Relaxed crystal structures

MnRuOsSb (F-43m), relaxed in r2SCAN:
{"group": "F-43m", "cell": {"a": 6.226}, "sites": [["Ru", "4c", 0.25, 0.25, 0.25], ["Os", "4d", 0.75, 0.75, 0.75], ["Mn", "4a", 0, 0, 0], ["Sb", "4b", 0.5, 0.5, 0.5]]}

CrRuRhSb (F-43m), relaxed in r2SCAN:
{"group": "F-43m", "cell": {"a": 6.237}, "sites": [["Ru", "4c", 0.25, 0.25, 0.25], ["Rh", "4d", 0.75, 0.75, 0.75], ["Cr", "4a", 0, 0, 0], ["Sb", "4b", 0.5, 0.5, 0.5]]}

Ru2MnSb (P4/mmm), relaxed in r2SCAN:
{"group": "P4/mmm", "cell": {"a": 4.355, "c": 3.175}, "sites": [["Mn", "1a", 0, 0, 0], ["Sb", "1c", 0.5, 0.5, 0], ["Ru", "2e", 0, 0.5, 0.5]]}

MnFeRuSb (F-43m), relaxed in r2SCAN:
{"group": "F-43m", "cell": {"a": 6.134}, "sites": [["Ru", "4c", 0.25, 0.25, 0.25], ["Fe", "4d", 0.75, 0.75, 0.75], ["Mn", "4a", 0, 0, 0], ["Sb", "4b", 0.5, 0.5, 0.5]]}

Rh2VSb (I4/mmm), relaxed in r2SCAN:
{"group": "I4/mmm", "cell": {"a": 4.034, "c": 7.479}, "sites": [["Rh", "4d", 0, 0.5, 0.25], ["V", "2a", 0, 0, 0], ["Sb", "2b", 0, 0, 0.5]]}

Rh2NbSb (I4/mmm), relaxed in r2SCAN:
{"group": "I4/mmm", "cell": {"a": 4.047, "c": 7.905}, "sites": [["Rh", "4d", 0, 0.5, 0.25], ["Nb", "2a", 0, 0, 0], ["Sb", "2b", 0, 0, 0.5]]}
